Relaxed structures from a DFT study of Al(C2H5)2Cl adsorbed on Al/Ni-terminated NiAl(110)

They can include metastable forms and reference structures, such as a clean host or a free molecule. Learned potentials proposed many of the starting structures, and made any amorphous part.

A slab (Al33C4ClH10Ni32), relaxed in rev-vdW-DF2 with the first 32 atoms held:
80
Lattice="9.9787 0 0 -3.3262 9.408 0 0 0 25" pbc="T T F"
Ni 0 0 6
Al 2.495 0 6
Ni 4.989 0 6
Al 7.484 0 6
Al -0.832 2.352 6
Ni 1.663 2.352 6
Al 4.158 2.352 6
Ni 6.652 2.352 6
Ni -1.663 4.704 6
Al 0.832 4.704 6
Ni 3.326 4.704 6
Al 5.821 4.704 6
Al -2.495 7.056 6
Ni 0 7.056 6
Al 2.495 7.056 6
Ni 4.989 7.056 6
Al 0.832 1.176 8.037
Ni 3.326 1.176 8.037
Al 5.821 1.176 8.037
Ni 8.316 1.176 8.037
Ni 0 3.528 8.037
Al 2.495 3.528 8.037
Ni 4.989 3.528 8.037
Al 7.484 3.528 8.037
Al -0.832 5.88 8.037
Ni 1.663 5.88 8.037
Al 4.158 5.88 8.037
Ni 6.653 5.88 8.037
Ni -1.663 8.232 8.037
Al 0.832 8.232 8.037
Ni 3.326 8.232 8.037
Al 5.821 8.232 8.037
Ni 9.976 0.002 10.033
Ni 1.67 2.347 10.023
Al -0.821 2.353 10.048
Ni -1.666 4.719 10.025
Al 0.839 4.704 10.045
Ni 4.993 7.043 10.032
Ni 0.004 7.055 10.03
Al -0.84 9.396 10.045
Ni 1.654 9.403 10.023
Al 4.16 9.406 10.041
Al 4.173 2.367 10.093
Ni 6.649 2.356 10.067
Ni 3.343 4.706 10.065
Al 5.812 4.684 10.077
Al -2.495 7.057 10.065
Al 2.492 7.055 10.05
Ni 3.299 1.129 11.948
Ni 8.32 1.169 11.966
Ni 0.022 3.534 11.97
Ni 6.642 5.845 12.013
Ni 1.669 5.875 11.977
Ni -1.659 8.229 11.99
Ni 3.331 8.235 11.96
Al 5.831 1.135 12.132
Al 2.479 3.517 12.128
Ni 5.03 3.549 12.122
Al 7.557 3.529 12.106
Al 0.829 1.175 12.171
Al -0.822 5.886 12.157
Al 4.149 5.922 12.169
Al 0.839 8.222 12.175
Al 5.832 8.226 12.15
Al 5.963 5.11 14.344
Cl 5.087 2.942 14.487
H 3.501 6.151 14.761
H 4.949 8.24 14.767
H 8.338 4.254 14.949
C 4.492 6.148 15.248
H -1.797 5.978 15.281
C 7.66 5.008 15.39
C 4.897 7.57 15.644
H 5.885 7.601 16.132
H 4.354 5.521 16.152
H 4.172 8.03 16.336
C 7.405 4.689 16.87
H 6.906 3.716 16.992
H 6.763 5.447 17.348
H -1.635 4.649 17.447

A slab (Al33C4ClH10Ni32), relaxed in rev-vdW-DF2 with the first 32 atoms held:
80
Lattice="9.9787 0 0 -3.3262 9.408 0 0 0 25" pbc="T T F"
Ni 0 0 6
Al 2.495 0 6
Ni 4.989 0 6
Al 7.484 0 6
Al -0.832 2.352 6
Ni 1.663 2.352 6
Al 4.158 2.352 6
Ni 6.652 2.352 6
Ni -1.663 4.704 6
Al 0.832 4.704 6
Ni 3.326 4.704 6
Al 5.821 4.704 6
Al -2.495 7.056 6
Ni 0 7.056 6
Al 2.495 7.056 6
Ni 4.989 7.056 6
Al 0.832 1.176 8.037
Ni 3.326 1.176 8.037
Al 5.821 1.176 8.037
Ni 8.316 1.176 8.037
Ni 0 3.528 8.037
Al 2.495 3.528 8.037
Ni 4.989 3.528 8.037
Al 7.484 3.528 8.037
Al -0.832 5.88 8.037
Ni 1.663 5.88 8.037
Al 4.158 5.88 8.037
Ni 6.653 5.88 8.037
Ni -1.663 8.232 8.037
Al 0.832 8.232 8.037
Ni 3.326 8.232 8.037
Al 5.821 8.232 8.037
Al 9.146 2.346 10.045
Ni 6.64 2.364 10.038
Al 5.827 4.715 10.043
Ni 8.314 4.705 10.024
Ni 0.006 7.058 10.024
Al 2.5 7.058 10.048
Ni 4.993 7.05 10.037
Al -0.836 9.403 10.046
Ni 1.665 9.401 10.025
Ni 6.646 9.405 10.02
Al 7.482 0.001 10.053
Al 4.155 2.348 10.068
Ni 1.677 2.364 10.076
Al 0.833 4.704 10.059
Ni 3.326 4.691 10.06
Al -2.488 7.058 10.053
Ni 3.316 1.14 11.96
Ni 8.312 1.173 11.972
Ni -0.009 3.509 11.957
Ni 5.018 3.552 11.994
Ni 1.679 5.888 11.956
Ni 6.675 5.885 11.973
Ni -1.655 8.226 11.976
Ni 3.331 8.23 11.978
Al 0.819 1.152 12.151
Al 5.816 1.178 12.151
Al 7.494 3.522 12.152
Al -0.812 5.873 12.151
Al 4.168 5.881 12.165
Al 0.838 8.223 12.17
Al 5.826 8.237 12.153
Al 2.496 3.521 12.326
Al 4.81 3.861 14.45
H 6.826 6.337 14.632
Cl 2.493 3.365 14.692
H 4.257 6.443 14.834
H 5.476 1.431 15.007
H 6.849 2.507 15.261
C 4.86 5.658 15.328
C 5.76 2.412 15.434
C 6.287 6.154 15.58
H 6.883 5.416 16.143
H 6.314 7.099 16.147
H 4.338 5.476 16.288
C 5.45 2.442 16.938
H 4.373 2.314 17.132
H 5.752 3.396 17.397
H 5.975 1.64 17.482

A slab (Al33C4ClH10Ni32), relaxed in rev-vdW-DF2 with the first 32 atoms held:
80
Lattice="9.9787 0 0 -3.3262 9.408 0 0 0 25" pbc="T T F"
Ni 0 0 6
Al 2.495 0 6
Ni 4.989 0 6
Al 7.484 0 6
Al -0.832 2.352 6
Ni 1.663 2.352 6
Al 4.158 2.352 6
Ni 6.652 2.352 6
Ni -1.663 4.704 6
Al 0.832 4.704 6
Ni 3.326 4.704 6
Al 5.821 4.704 6
Al -2.495 7.056 6
Ni 0 7.056 6
Al 2.495 7.056 6
Ni 4.989 7.056 6
Al 0.832 1.176 8.037
Ni 3.326 1.176 8.037
Al 5.821 1.176 8.037
Ni 8.316 1.176 8.037
Ni 0 3.528 8.037
Al 2.495 3.528 8.037
Ni 4.989 3.528 8.037
Al 7.484 3.528 8.037
Al -0.832 5.88 8.037
Ni 1.663 5.88 8.037
Al 4.158 5.88 8.037
Ni 6.653 5.88 8.037
Ni -1.663 8.232 8.037
Al 0.832 8.232 8.037
Ni 3.326 8.232 8.037
Al 5.821 8.232 8.037
Al 7.495 0.001 10.048
Al -0.824 2.352 10.044
Ni 6.65 2.369 10.024
Ni -1.66 4.703 10.03
Ni 3.328 4.689 10.034
Al 7.476 7.043 10.045
Ni -0.009 7.051 10.023
Al 2.497 7.053 10.041
Ni 4.987 7.057 10.033
Ni -3.319 9.403 10.023
Al 2.51 0.014 10.092
Ni 4.987 0.003 10.068
Al 4.149 2.332 10.075
Ni 1.68 2.355 10.066
Al 0.828 4.703 10.051
Al 5.82 4.705 10.065
Ni -1.689 8.184 11.948
Ni 8.34 1.182 11.97
Ni 0.006 3.522 11.976
Ni 4.978 3.49 12.013
Ni 1.669 5.882 11.96
Ni 6.657 5.876 11.99
Ni 3.331 8.224 11.965
Al 0.818 1.164 12.127
Ni 3.371 1.194 12.115
Al 5.897 1.177 12.104
Al 4.17 5.872 12.149
Al 0.843 8.19 12.133
Al 7.493 3.533 12.157
Al 2.484 3.567 12.18
Al -0.824 5.869 12.175
Al 5.819 8.231 12.171
Al 4.264 2.759 14.331
Cl 3.49 0.55 14.481
H 1.732 3.688 14.702
H 3.076 5.845 14.752
H 6.664 2.047 14.993
C 2.719 3.727 15.197
H 6.398 3.758 15.324
C 5.935 2.759 15.421
C 3.048 5.161 15.618
H 2.6 3.081 16.091
H 4.028 5.233 16.117
H 2.295 5.573 16.311
C 5.665 2.421 16.895
H 5.224 1.418 17.005
H 4.969 3.136 17.359
H 6.591 2.437 17.493

A slab (Al33C4ClH10Ni32), relaxed in rev-vdW-DF2 with the first 32 atoms held:
80
Lattice="9.9787 0 0 -3.3262 9.408 0 0 0 25" pbc="T T F"
Ni 0 0 6
Al 2.495 0 6
Ni 4.989 0 6
Al 7.484 0 6
Al -0.832 2.352 6
Ni 1.663 2.352 6
Al 4.158 2.352 6
Ni 6.652 2.352 6
Ni -1.663 4.704 6
Al 0.832 4.704 6
Ni 3.326 4.704 6
Al 5.821 4.704 6
Al -2.495 7.056 6
Ni 0 7.056 6
Al 2.495 7.056 6
Ni 4.989 7.056 6
Al 0.832 1.176 8.037
Ni 3.326 1.176 8.037
Al 5.821 1.176 8.037
Ni 8.316 1.176 8.037
Ni 0 3.528 8.037
Al 2.495 3.528 8.037
Ni 4.989 3.528 8.037
Al 7.484 3.528 8.037
Al -0.832 5.88 8.037
Ni 1.663 5.88 8.037
Al 4.158 5.88 8.037
Ni 6.653 5.88 8.037
Ni -1.663 8.232 8.037
Al 0.832 8.232 8.037
Ni 3.326 8.232 8.037
Al 5.821 8.232 8.037
Ni 4.996 0.002 10.025
Ni 6.653 2.349 10.026
Al 4.162 2.359 10.048
Al 0.838 4.705 10.046
Ni 3.329 4.71 10.022
Ni 8.315 4.703 10.023
Al 7.476 7.046 10.039
Ni -0.014 7.063 10.035
Ni 4.994 7.053 10.038
Al 4.157 9.404 10.049
Ni 0.015 0.007 10.06
Al 2.498 0.003 10.069
Ni 1.658 2.333 10.073
Al -0.831 2.351 10.056
Al 5.822 4.698 10.056
Al 2.494 7.058 10.05
Ni 3.356 1.198 11.961
Ni 8.315 1.165 11.956
Ni 0.013 3.533 11.957
Ni 4.999 3.525 11.982
Ni 1.668 5.887 11.969
Ni 6.656 5.863 11.974
Ni -1.679 8.188 11.99
Ni 3.325 8.226 11.976
Al -0.821 5.869 12.142
Al 5.817 8.227 12.148
Al 5.832 1.173 12.169
Al 2.511 3.546 12.151
Al 7.495 3.517 12.162
Al 4.159 5.872 12.164
Al 0.824 8.236 12.153
Al 0.841 1.171 12.338
Al -2.069 8.214 14.441
Cl 0.961 1.158 14.705
H 5.289 7.928 14.729
H -0.018 5.73 14.827
H 6.166 6.437 15.054
H 0.469 8.224 15.07
C 6.196 7.531 15.226
C -0.443 7.778 15.507
C -0.246 6.28 15.759
H -1.145 5.812 16.192
H 0.593 6.075 16.445
H -0.596 8.307 16.467
C 6.123 7.851 16.728
H 6.128 8.937 16.91
H 5.207 7.448 17.19
H 6.979 7.425 17.276

A slab (Al33C4ClH10Ni32), relaxed in rev-vdW-DF2 with the first 32 atoms held:
80
Lattice="9.9787 0 0 -3.3262 9.408 0 0 0 25" pbc="T T F"
Ni 0 0 6
Al 2.495 0 6
Ni 4.989 0 6
Al 7.484 0 6
Al -0.832 2.352 6
Ni 1.663 2.352 6
Al 4.158 2.352 6
Ni 6.652 2.352 6
Ni -1.663 4.704 6
Al 0.832 4.704 6
Ni 3.326 4.704 6
Al 5.821 4.704 6
Al -2.495 7.056 6
Ni 0 7.056 6
Al 2.495 7.056 6
Ni 4.989 7.056 6
Al 0.832 1.176 8.037
Ni 3.326 1.176 8.037
Al 5.821 1.176 8.037
Ni 8.316 1.176 8.037
Ni 0 3.528 8.037
Al 2.495 3.528 8.037
Ni 4.989 3.528 8.037
Al 7.484 3.528 8.037
Al -0.832 5.88 8.037
Ni 1.663 5.88 8.037
Al 4.158 5.88 8.037
Ni 6.653 5.88 8.037
Ni -1.663 8.232 8.037
Al 0.832 8.232 8.037
Ni 3.326 8.232 8.037
Al 5.821 8.232 8.037
Ni -0.001 0.005 10.026
Al -0.833 2.357 10.049
Ni 1.656 2.351 10.026
Ni 3.336 4.697 10.033
Al 5.828 4.714 10.043
Ni 8.312 4.709 10.036
Ni -0.003 7.05 10.023
Al 2.488 7.055 10.046
Ni 4.991 7.058 10.023
Al -0.836 9.401 10.048
Ni 4.996 0.018 10.074
Al 7.484 0.003 10.058
Al 4.152 2.348 10.065
Ni 6.635 2.346 10.061
Al 0.831 4.702 10.052
Al -2.496 7.064 10.055
Ni 3.298 1.155 11.959
Ni 8.318 1.191 11.958
Ni 0 3.533 11.98
Ni 4.992 3.56 11.991
Ni 1.658 5.873 11.971
Ni 6.653 5.902 11.972
Ni -1.672 8.236 11.981
Ni 3.314 8.224 11.956
Al 7.482 3.536 12.146
Al 4.151 5.889 12.138
Al 0.816 8.214 12.15
Al 0.822 1.179 12.17
Al 2.501 3.524 12.156
Al -0.833 5.886 12.168
Al 5.809 8.245 12.162
Al 5.816 1.18 12.339
Al 5.196 3.479 14.461
Cl 5.693 1.158 14.704
H 7.748 3.936 14.83
H 2.868 5.732 14.812
H 2.644 3.196 15.006
H 6.793 5.393 15.079
C 6.812 4.307 15.295
C 3.494 3.729 15.471
C 3.131 5.194 15.741
H 3.965 5.746 16.204
H 3.675 3.201 16.427
H 2.262 5.294 16.412
C 6.862 4.05 16.809
H 6.909 2.973 17.034
H 5.971 4.451 17.318
H 7.742 4.518 17.28
